Relaxed surfaces of MgTa2O4 (Pnnm)

Miller indices refer to the conventional cell with roughly a = 5.0 Å, b = 10.4 Å, c = 2.9 Å. A slab's termination, or an adsorbate's site, needn't be the most stable one. Unless it was free, the lattice is the bulk crystal's, which may come from another functional.

A (010) slab with H2O added as an adsorbate (2 H, 8 Mg, 33 O and 16 Ta atoms), relaxed in r2SCAN with the first 18 atoms held:
59
Lattice="5.0051 5.823 0 -5.0051 5.823 0 0 0 25.554" pbc="T T F"
Mg -4.974 5.825 6.422
Mg 0.031 5.826 6.421
O 0.868 1.404 7.529
O 0.868 4.424 7.529
O 0.868 7.227 7.529
O 0.868 10.247 7.529
O -1.537 5.826 7.579
O 3.468 5.826 7.579
O -1.548 2.914 7.659
O -1.548 8.737 7.659
Ta 1.75 2.914 8.773
Ta -3.241 5.826 8.833
Ta 1.764 5.826 8.833
Ta 1.75 8.737 8.773
Ta -0.742 1.476 8.922
Ta -0.742 4.352 8.922
Ta -0.742 7.299 8.922
Ta -0.742 10.175 8.922
O 0.984 1.472 10.126
O 0.984 4.356 10.126
O 0.984 7.295 10.126
O 0.984 10.179 10.126
O -1.687 2.914 10.24
O -1.687 8.737 10.241
O -1.663 5.826 10.26
O 3.342 5.825 10.26
Mg -2.508 4.369 11.528
Mg 2.494 4.37 11.527
Mg -2.51 7.281 11.527
Mg 2.496 7.282 11.528
O 1.652 2.914 12.795
O -3.331 5.825 12.814
O 1.673 5.827 12.814
O 1.648 8.737 12.8
O -0.997 1.447 12.926
O -0.996 4.382 12.927
O -0.994 7.27 12.93
O -0.994 10.204 12.929
Ta 0.729 1.442 14.136
Ta 0.729 4.385 14.137
Ta 0.731 7.26 14.133
Ta 0.731 10.214 14.132
Ta -1.777 2.914 14.225
Ta -1.779 8.737 14.219
Ta -1.76 5.824 14.277
Ta 3.245 5.827 14.276
O -3.466 5.827 15.4
O 1.539 5.824 15.4
O -0.881 1.512 15.521
O 1.526 2.912 15.482
O -0.881 4.315 15.522
O -0.882 7.327 15.518
O 1.523 8.737 15.487
O -0.881 10.149 15.515
Mg -0.058 8.738 16.622
Mg -0.061 2.913 16.671
H -2.052 8.017 17.905
H 3.045 3.709 18.052
O -1.422 8.726 18.132

A (010) slab with H2O added as an adsorbate (2 H, 8 Mg, 33 O and 16 Ta atoms), relaxed in r2SCAN with the first 18 atoms held:
59
Lattice="5.0051 5.823 0 -5.0051 5.823 0 0 0 25.554" pbc="T T F"
Mg -4.974 5.825 6.422
Mg 0.031 5.826 6.421
O 0.868 1.404 7.529
O 0.868 4.424 7.529
O 0.868 7.227 7.529
O 0.868 10.247 7.529
O -1.537 5.826 7.579
O 3.468 5.826 7.579
O -1.548 2.914 7.659
O -1.548 8.737 7.659
Ta 1.75 2.914 8.773
Ta -3.241 5.826 8.833
Ta 1.764 5.826 8.833
Ta 1.75 8.737 8.773
Ta -0.742 1.476 8.922
Ta -0.742 4.352 8.922
Ta -0.742 7.299 8.922
Ta -0.742 10.175 8.922
O 0.981 1.473 10.127
O 0.986 4.355 10.126
O 0.987 7.294 10.127
O 0.983 10.18 10.124
O -1.684 2.915 10.238
O -1.689 8.737 10.242
O -1.667 5.827 10.26
O 3.345 5.822 10.259
Mg -2.517 4.375 11.528
Mg 2.5 4.364 11.538
Mg -2.534 7.286 11.531
Mg 2.524 7.279 11.515
O 1.659 2.923 12.832
O -3.352 5.819 12.825
O 1.685 5.814 12.801
O 1.656 8.749 12.772
O -0.981 1.44 12.924
O -0.986 4.38 12.914
O -1.031 7.279 12.909
O -1 10.199 12.96
Ta 0.716 7.28 14.03
Ta 0.731 1.441 14.153
Ta -1.768 2.912 14.203
Ta 0.73 4.388 14.152
Ta 0.719 10.201 14.174
Ta -1.767 5.815 14.261
Ta 3.248 5.831 14.289
Ta -1.766 8.743 14.271
O -3.457 5.823 15.407
O 1.536 8.672 15.427
O -0.895 1.522 15.531
O 1.517 2.917 15.502
O -0.883 4.323 15.522
O 1.496 5.929 15.481
O -0.847 7.267 15.467
O -0.89 10.165 15.515
Mg -0.064 2.915 16.674
Mg 0.697 7.412 16.712
H -0.436 9.537 16.946
O -0.212 8.92 17.727
H -1.071 8.75 18.13

A (010) slab with H2O added as an adsorbate (2 H, 8 Mg, 33 O and 16 Ta atoms), relaxed in r2SCAN with the first 18 atoms held:
59
Lattice="5.0051 5.823 0 -5.0051 5.823 0 0 0 25.554" pbc="T T F"
Mg -4.974 5.825 6.422
Mg 0.031 5.826 6.421
O 0.868 1.404 7.529
O 0.868 4.424 7.529
O 0.868 7.227 7.529
O 0.868 10.247 7.529
O -1.537 5.826 7.579
O 3.468 5.826 7.579
O -1.548 2.914 7.659
O -1.548 8.737 7.659
Ta 1.75 2.914 8.773
Ta -3.241 5.826 8.833
Ta 1.764 5.826 8.833
Ta 1.75 8.737 8.773
Ta -0.742 1.476 8.922
Ta -0.742 4.352 8.922
Ta -0.742 7.299 8.922
Ta -0.742 10.175 8.922
O 0.984 1.472 10.125
O 0.984 4.356 10.125
O 0.984 7.295 10.126
O 0.984 10.179 10.126
O -1.687 2.914 10.24
O -1.687 8.737 10.241
O -1.664 5.826 10.259
O 3.342 5.825 10.26
Mg -2.51 4.369 11.528
Mg 2.495 4.371 11.528
Mg -2.511 7.281 11.527
Mg 2.497 7.282 11.529
O 1.652 2.915 12.794
O -3.333 5.824 12.814
O 1.675 5.827 12.814
O 1.648 8.737 12.801
O -0.997 1.446 12.928
O -0.997 4.38 12.925
O -0.994 7.271 12.927
O -0.994 10.206 12.932
Ta 0.728 1.443 14.137
Ta 0.729 4.386 14.135
Ta 0.731 7.261 14.132
Ta 0.731 10.214 14.136
Ta -1.777 2.914 14.226
Ta -1.779 8.738 14.219
Ta -1.76 5.823 14.272
Ta 3.244 5.828 14.28
O -3.463 5.829 15.403
O 1.536 5.826 15.398
O -0.88 1.515 15.523
O 1.526 2.911 15.479
O -0.881 4.317 15.521
O -0.883 7.323 15.512
O 1.521 8.738 15.488
O -0.882 10.147 15.521
Mg -0.062 8.744 16.627
Mg -0.056 2.92 16.672
H -1.861 7.586 17.683
O -1.388 8.322 18.113
H -2.081 8.989 18.257

A (010) slab with H2O added as an adsorbate (2 H, 8 Mg, 33 O and 16 Ta atoms), relaxed in r2SCAN with the first 18 atoms held:
59
Lattice="5.0051 5.823 0 -5.0051 5.823 0 0 0 25.554" pbc="T T F"
Mg -4.974 5.825 6.422
Mg 0.031 5.826 6.421
O 0.868 1.404 7.529
O 0.868 4.424 7.529
O 0.868 7.227 7.529
O 0.868 10.247 7.529
O -1.537 5.826 7.579
O 3.468 5.826 7.579
O -1.548 2.914 7.659
O -1.548 8.737 7.659
Ta 1.75 2.914 8.773
Ta -3.241 5.826 8.833
Ta 1.764 5.826 8.833
Ta 1.75 8.737 8.773
Ta -0.742 1.476 8.922
Ta -0.742 4.352 8.922
Ta -0.742 7.299 8.922
Ta -0.742 10.175 8.922
O 0.981 1.473 10.127
O 0.986 4.355 10.126
O 0.987 7.294 10.127
O 0.983 10.18 10.124
O -1.684 2.915 10.238
O -1.689 8.738 10.242
O -1.667 5.827 10.26
O 3.345 5.822 10.259
Mg -2.518 4.375 11.527
Mg 2.501 4.364 11.538
Mg -2.534 7.287 11.532
Mg 2.524 7.279 11.515
O 1.659 2.923 12.831
O -3.352 5.819 12.825
O 1.685 5.814 12.801
O 1.656 8.749 12.771
O -0.981 1.44 12.923
O -0.987 4.381 12.914
O -1.032 7.28 12.909
O -1 10.199 12.96
Ta 0.716 7.28 14.03
Ta 0.731 1.441 14.152
Ta -1.769 2.912 14.203
Ta 0.729 4.388 14.152
Ta 0.719 10.202 14.174
Ta -1.767 5.815 14.261
Ta 3.248 5.831 14.289
Ta -1.767 8.743 14.271
O -3.457 5.824 15.406
O 1.535 8.672 15.426
O -0.895 1.523 15.53
O 1.515 2.918 15.501
O -0.884 4.323 15.522
O 1.496 5.929 15.481
O -0.847 7.267 15.467
O -0.891 10.165 15.515
Mg -0.064 2.916 16.674
Mg 0.696 7.414 16.713
H -0.446 9.535 16.949
O -0.183 8.933 17.73
H -1.007 8.796 18.209

A (010) slab with NH3 added as an adsorbate (3 H, 8 Mg, 1 N, 32 O and 16 Ta atoms), relaxed in r2SCAN with the first 18 atoms held:
60
Lattice="5.0051 5.823 0 -5.0051 5.823 0 0 0 25.554" pbc="T T F"
Mg -4.974 5.825 6.422
Mg 0.031 5.826 6.421
O 0.868 1.404 7.529
O 0.868 4.424 7.529
O 0.868 7.227 7.529
O 0.868 10.247 7.529
O -1.537 5.826 7.579
O 3.468 5.826 7.579
O -1.548 2.914 7.659
O -1.548 8.737 7.659
Ta 1.75 2.914 8.773
Ta -3.241 5.826 8.833
Ta 1.764 5.826 8.833
Ta 1.75 8.737 8.773
Ta -0.742 1.476 8.922
Ta -0.742 4.352 8.922
Ta -0.742 7.299 8.922
Ta -0.742 10.175 8.922
O 0.983 1.471 10.125
O 0.987 4.356 10.127
O 0.986 7.296 10.126
O 0.981 10.179 10.127
O -1.689 2.914 10.242
O -1.685 8.735 10.239
O -1.667 5.824 10.261
O 3.345 5.829 10.259
Mg -2.533 4.365 11.535
Mg 2.524 4.371 11.516
Mg -2.519 7.275 11.53
Mg 2.501 7.288 11.537
O 1.657 2.9 12.776
O -3.348 5.833 12.831
O 1.683 5.835 12.799
O 1.662 8.731 12.834
O -1.032 4.372 12.919
O -0.987 7.268 12.918
O -0.979 10.207 12.922
O -0.997 1.455 12.953
Ta 0.716 4.369 14.032
Ta 0.717 1.45 14.178
Ta 0.729 7.265 14.15
Ta -1.767 8.739 14.206
Ta 0.731 10.21 14.155
Ta -1.764 2.903 14.276
Ta -1.765 5.836 14.27
Ta 3.252 5.823 14.279
O 1.54 2.986 15.43
O -3.457 5.829 15.415
O -0.898 1.474 15.49
O -0.837 4.377 15.482
O 1.506 5.735 15.473
O -0.881 7.33 15.522
O 1.514 8.733 15.497
O -0.893 10.129 15.526
Mg 0.736 4.3 16.71
Mg -0.061 8.737 16.692
H -0.389 2.206 17.207
N -0.009 2.794 17.974
H 0.675 2.215 18.452
H -0.773 2.959 18.621

A (010) slab with NH3 added as an adsorbate (3 H, 8 Mg, 1 N, 32 O and 16 Ta atoms), relaxed in r2SCAN with the first 18 atoms held:
60
Lattice="5.0051 5.823 0 -5.0051 5.823 0 0 0 25.554" pbc="T T F"
Mg -4.974 5.825 6.422
Mg 0.031 5.826 6.421
O 0.868 1.404 7.529
O 0.868 4.424 7.529
O 0.868 7.227 7.529
O 0.868 10.247 7.529
O -1.537 5.826 7.579
O 3.468 5.826 7.579
O -1.548 2.914 7.659
O -1.548 8.737 7.659
Ta 1.75 2.914 8.773
Ta -3.241 5.826 8.833
Ta 1.764 5.826 8.833
Ta 1.75 8.737 8.773
Ta -0.742 1.476 8.922
Ta -0.742 4.352 8.922
Ta -0.742 7.299 8.922
Ta -0.742 10.175 8.922
O 0.984 1.472 10.126
O 0.984 4.356 10.126
O 0.984 7.295 10.126
O 0.984 10.179 10.126
O -1.687 2.914 10.241
O -1.687 8.737 10.24
O -1.663 5.825 10.26
O 3.342 5.826 10.26
Mg -2.511 4.371 11.528
Mg 2.496 4.37 11.528
Mg -2.509 7.282 11.528
Mg 2.494 7.281 11.528
O 1.648 2.914 12.8
O -3.332 5.827 12.814
O 1.673 5.825 12.813
O 1.651 8.738 12.796
O -0.995 1.448 12.93
O -0.995 4.382 12.932
O -0.997 7.269 12.926
O -0.997 10.206 12.926
Ta 0.73 1.438 14.131
Ta 0.73 4.391 14.132
Ta 0.727 7.266 14.136
Ta 0.727 10.21 14.136
Ta -1.78 2.915 14.221
Ta -1.777 8.738 14.223
Ta -1.76 5.828 14.278
Ta 3.245 5.824 14.277
O -3.469 5.827 15.397
O 1.537 5.825 15.396
O -0.882 1.505 15.513
O 1.525 2.915 15.479
O -0.881 4.323 15.515
O -0.88 7.339 15.519
O 1.524 8.737 15.474
O -0.88 10.137 15.519
Mg -0.051 2.913 16.625
Mg -0.053 8.738 16.686
H -2.103 2.93 18.077
N -1.14 2.867 18.429
H -1.094 1.998 18.954
H -1.035 3.626 19.095

A (010) slab (8 Mg, 32 O and 16 Ta atoms), relaxed in r2SCAN with the first 18 atoms held:
56
Lattice="5.0051 5.823 0 -5.0051 5.823 0 0 0 25.554" pbc="T T F"
Mg -4.974 5.825 6.422
Mg 0.031 5.826 6.421
O 0.868 1.404 7.529
O 0.868 4.424 7.529
O 0.868 7.227 7.529
O 0.868 10.247 7.529
O -1.537 5.826 7.579
O 3.468 5.826 7.579
O -1.548 2.914 7.659
O -1.548 8.737 7.659
Ta 1.75 2.914 8.773
Ta -3.241 5.826 8.833
Ta 1.764 5.826 8.833
Ta 1.75 8.737 8.773
Ta -0.742 1.476 8.922
Ta -0.742 4.352 8.922
Ta -0.742 7.299 8.922
Ta -0.742 10.175 8.922
O 0.984 1.472 10.126
O 0.984 4.357 10.126
O 0.984 7.295 10.126
O 0.984 10.18 10.126
O -1.686 2.914 10.241
O -1.687 8.737 10.24
O -1.664 5.826 10.26
O 3.342 5.826 10.259
Mg -2.509 4.37 11.528
Mg 2.495 4.37 11.528
Mg -2.51 7.282 11.528
Mg 2.496 7.282 11.528
O 1.65 2.914 12.796
O -3.332 5.826 12.815
O 1.673 5.826 12.815
O 1.65 8.738 12.796
O -0.997 1.446 12.929
O -0.997 4.384 12.931
O -0.998 7.267 12.93
O -0.998 10.207 12.929
Ta 0.729 1.441 14.133
Ta 0.729 4.388 14.133
Ta 0.728 7.264 14.133
Ta 0.728 10.211 14.133
Ta -1.778 2.915 14.223
Ta -1.778 8.738 14.222
Ta -1.763 5.826 14.283
Ta 3.242 5.826 14.281
O -3.471 5.825 15.396
O 1.535 5.827 15.396
O -0.882 1.512 15.525
O 1.523 2.915 15.476
O -0.881 4.316 15.527
O -0.882 7.337 15.526
O 1.524 8.737 15.475
O -0.882 10.139 15.526
Mg -0.044 2.913 16.635
Mg -0.044 8.738 16.634
